Mg2CoCuN2 (Pmmm)

This crystal was built from Ca2CoCuN2 (Pmmm; itself a constructed crystal) by replacing Ca by Mg.

Method
The geometry is from r2SCAN (VASP, 520 eV cutoff) under symmetry constraints. Values from PBEsol (VASP) follow a separate relaxation.

Computing times, on virtual CPUs of a shared AMD EPYC server
Method | k-points | One run
r2SCAN (VASP) | 7×7×5 | not given
PBEsol (VASP) | 7×7×5 | not given
HSE06 (VASP) | 4×4×3 | not given
PBEsol+DMFT (w2dynamics) | 10×10×6 | 8 min on 8 CPUs
One run is the wall time to compute the 12-atom cell from scratch, at fixed geometry with those k-points, plus any analysis of its bands, orbitals and charges, which differs between methods. DMFT's k-points and times are for primitive cells, which can have fewer atoms, and one run covers its bands and all the iterations of its loop.

A machine-learned potential finds that this structure, once disturbed, distorts and gains at least 5 meV per atom. r2SCAN tends to overstate a metal's moments. The density of states is a broadened average over interpolated bands, and can be 20% or more from the value at the Fermi level itself. Bulk Mg2CoCuN2 was computed with one antiparallel order, which can lower its symmetry. At its relaxed geometry under PBEsol, the parallel order ends about 20 meV per magnetic atom higher, and no other order was tried. That test may not hold for r2SCAN, which finds much larger moments.

Structure
The crystal is orthorhombic (Pmmm). Its 12-atom cell in extended XYZ format, in Å:
12
Lattice="-3.4531 -3.62 0 -3.4531 3.62 0 0 0 -5.8852" pbc="T T T"
N -5.18 0 0
N -3.453 -1.81 -2.943
N -1.727 0 0
N -3.453 1.81 -2.943
Mg 0 0 -4.436
Mg 0 0 -1.449
Mg -3.453 0 -4.436
Mg -3.453 0 -1.449
Co -1.727 -1.81 -2.943
Co -1.727 1.81 -2.943
Cu -1.727 -1.81 0
Cu -1.727 1.81 0

Stability
At 0 K, the machine-learned potential PET-OMat-S finds it unstable, with imaginary vibration at the zone centre (down to 32i cm⁻¹).

Properties
Property | r2SCAN | PBEsol
Formation energy (eV/atom) | −0.365 | −0.332
Volume per atom (Å³) | 12.26 | 12.03
Density of states within 0.4 eV of E_F (states/eV per atom) | 0.17 | 0.41

It has no band gap in r2SCAN, and the states at the Fermi level are mainly Co d. In GPAW, PBEsol gives a formation energy of −0.274 eV/atom (while in VASP it gives −0.332 eV/atom). Dynamical mean-field theory (PBEsol+DMFT in w2dynamics; U = 8.1 eV and J = 0.88 eV on Co d; a static U of 6 eV on N p) describes the paramagnet at 600 K. Such results depend on U and J, and some true Mott insulators stay metals. The paramagnet is a bad metal, in which d electrons of Co scatter too strongly to form quasiparticles, so it has no mass enhancement. It has unscreened d moments of up to 1.6 μB.